Relaxed structures: Al0.6875Ga0.3125As0.4375P0.5625/In0.5Al0.5As0.625P0.375 on In0.3125Al0.6875P(110)

Each layer is strained to the substrate's lattice, and an alloy is one quasirandom cell.

Bulk Al0.6875Ga0.3125As0.4375P0.5625, strained in its (110) plane (11 Al, 7 As, 5 Ga and 9 P atoms), relaxed in r2SCAN+rVV10:
32
Lattice="7.9125 0 0 0 11.19 0 0 0 7.8006" pbc="T T T"
As 1.987 4.216 0.999
As 5.927 4.212 0.999
Ga 7.909 5.639 1.021
Ga 3.961 5.673 0.98
As 1.986 9.785 0.994
P 5.927 9.781 0.997
Al 4.006 11.181 1.028
Al 7.863 11.171 1.022
P 3.971 1.383 2.94
P 7.898 1.383 2.941
Al 1.986 2.715 2.928
P 3.97 7.02 2.939
P 7.897 7.022 2.942
Ga 5.93 8.384 2.928
Al 5.927 2.756 2.975
Al 1.979 8.343 2.971
P 5.927 4.213 4.849
Al 7.861 5.592 4.829
Al 3.961 11.136 4.824
Al 7.908 11.128 4.831
As 1.983 4.218 4.85
Ga 4.006 5.625 4.866
P 1.985 9.785 4.854
P 5.928 9.782 4.856
As 3.971 1.378 6.813
As 7.9 1.379 6.812
Al 1.98 2.799 6.822
Ga 5.934 2.842 6.776
P 3.972 7.021 6.808
As 7.898 7.026 6.809
Al 2.022 8.394 6.778
Al 5.892 8.438 6.826

Bulk In0.5Al0.5As0.625P0.375, strained in its (110) plane (8 Al, 10 As, 8 In and 6 P atoms), relaxed in r2SCAN+rVV10:
32
Lattice="7.9125 0 0 0 11.19 0 0 0 8.3949" pbc="T T T"
P 5.802 4.181 0.925
P 2.002 9.644 0.933
P 2.092 4.291 1.028
Al 3.98 5.637 0.969
In 7.874 5.612 1.001
P 5.913 9.534 1.038
In 3.994 11.149 0.97
In 7.88 11.081 1.001
As 0.001 1.373 3.11
In 2.033 2.923 3.13
In 5.884 2.929 3.131
As 4.067 6.836 3.121
In 2.032 8.412 3.145
Al 5.888 8.392 3.12
As 3.96 1.242 3.233
As 7.813 6.969 3.227
Al 3.998 0.02 5.325
As 1.989 4.395 5.259
Al 3.989 5.73 5.321
Al 7.872 5.684 5.284
As 5.81 9.631 5.26
In 7.869 11.18 5.284
As 5.915 4.272 5.378
As 2.094 9.758 5.387
P 4.071 1.374 7.256
As 0.001 7.085 7.257
As 7.811 1.487 7.378
In 2.057 2.871 7.352
Al 5.858 2.864 7.373
P 3.959 6.966 7.372
Al 2.056 8.355 7.375
Al 5.861 8.354 7.375

A superlattice of the two layers (38 Al, 34 As, 10 Ga, 16 In and 30 P atoms), relaxed in r2SCAN:
128
Lattice="7.9125 0 0 0 11.19 0 0 0 32.3912" pbc="T T T"
Al 4.019 0.009 0.937
P 5.921 9.777 0.949
As 5.908 4.216 0.978
Ga 7.89 5.649 0.997
Ga 3.97 5.697 0.991
As 1.995 9.808 0.958
Al 7.855 11.155 1.021
As 1.993 4.287 1.066
P 3.971 1.39 2.874
P 7.896 1.391 2.926
Al 1.985 2.721 2.928
P 7.891 7.049 2.909
P 3.973 7.057 2.931
Al 1.979 8.372 2.944
Ga 5.928 8.413 2.907
Al 5.924 2.768 2.955
As 1.981 4.235 4.843
P 5.927 4.232 4.825
Ga 4.006 5.645 4.848
Al 7.861 5.614 4.795
P 1.983 9.807 4.832
P 5.927 9.813 4.835
Al 3.958 11.159 4.779
Al 7.909 11.152 4.82
As 3.968 1.403 6.773
As 7.9 1.408 6.795
Al 1.98 2.825 6.817
Ga 5.932 2.869 6.76
P 3.971 7.045 6.791
As 7.898 7.052 6.771
Al 2.023 8.417 6.757
Al 5.891 8.461 6.803
Al 4.006 0.016 8.791
Al 7.861 0.003 8.794
As 1.986 4.244 8.794
As 5.927 4.241 8.784
Ga 3.961 5.703 8.769
Ga 7.909 5.672 8.787
As 1.986 9.811 8.774
P 5.925 9.807 8.778
P 3.971 1.406 10.704
P 7.896 1.4 10.71
Al 1.983 2.732 10.718
P 3.968 7.059 10.724
P 7.897 7.058 10.702
Ga 5.929 8.421 10.725
Al 5.927 2.777 10.757
Al 1.977 8.382 10.762
As 1.98 4.242 12.636
P 5.925 4.244 12.628
Ga 4 5.644 12.633
Al 7.863 5.612 12.568
Al 3.959 11.164 12.59
Al 7.908 11.16 12.608
P 1.989 9.817 12.659
P 5.921 9.815 12.673
As 3.965 1.44 14.543
As 7.904 1.478 14.531
As 7.907 7.084 14.494
Al 1.996 2.858 14.638
Ga 5.918 2.887 14.572
P 3.966 7 14.599
Al 2.04 8.395 14.57
Al 5.876 8.405 14.612
P 5.828 4.184 16.533
P 2.088 4.214 16.55
Al 3.972 5.608 16.551
In 7.9 5.606 16.631
P 1.99 9.624 16.564
In 7.888 11.102 16.602
P 5.924 9.543 16.686
In 3.981 11.128 16.67
As 0.002 1.367 18.726
In 2.033 2.919 18.717
In 5.885 2.923 18.739
As 4.064 6.793 18.721
Al 5.888 8.357 18.739
In 2.035 8.382 18.768
As 3.958 1.245 18.906
As 7.818 6.94 18.864
As 1.991 4.372 20.864
Al 3.99 5.706 20.937
Al 7.873 5.658 20.919
As 5.805 9.6 20.878
In 7.866 11.152 20.892
As 5.914 4.25 21
As 2.096 9.735 21.007
Al 4 11.188 20.976
P 4.073 1.346 22.904
As 0.003 7.059 22.893
As 7.809 1.454 22.994
In 2.054 2.841 22.957
Al 5.861 2.837 22.993
P 3.959 6.943 22.989
Al 2.056 8.334 22.995
Al 5.862 8.329 22.994
P 5.804 4.156 24.938
P 2.001 9.619 24.948
P 2.093 4.261 25.031
Al 3.98 5.606 24.978
In 7.876 5.585 25.035
In 3.994 11.123 25.014
In 7.882 11.061 25.028
P 5.916 9.509 25.051
As 0.003 1.357 27.141
In 2.036 2.908 27.143
In 5.882 2.909 27.145
As 4.069 6.795 27.137
In 2.034 8.371 27.147
Al 5.89 8.351 27.121
As 3.959 1.221 27.278
As 7.814 6.931 27.274
As 5.813 9.598 29.242
As 1.991 4.373 29.279
In 7.866 11.149 29.309
As 5.915 4.241 29.397
Al 3.995 5.713 29.355
Al 7.869 5.665 29.352
As 2.09 9.725 29.374
Al 4 11.177 29.368
P 4.072 1.304 31.335
In 2.042 2.807 31.336
Al 5.875 2.808 31.368
P 3.967 7.002 31.382
As 7.904 7.032 31.373
Al 2.035 8.36 31.378
Al 5.88 8.393 31.384
As 7.809 1.388 31.457
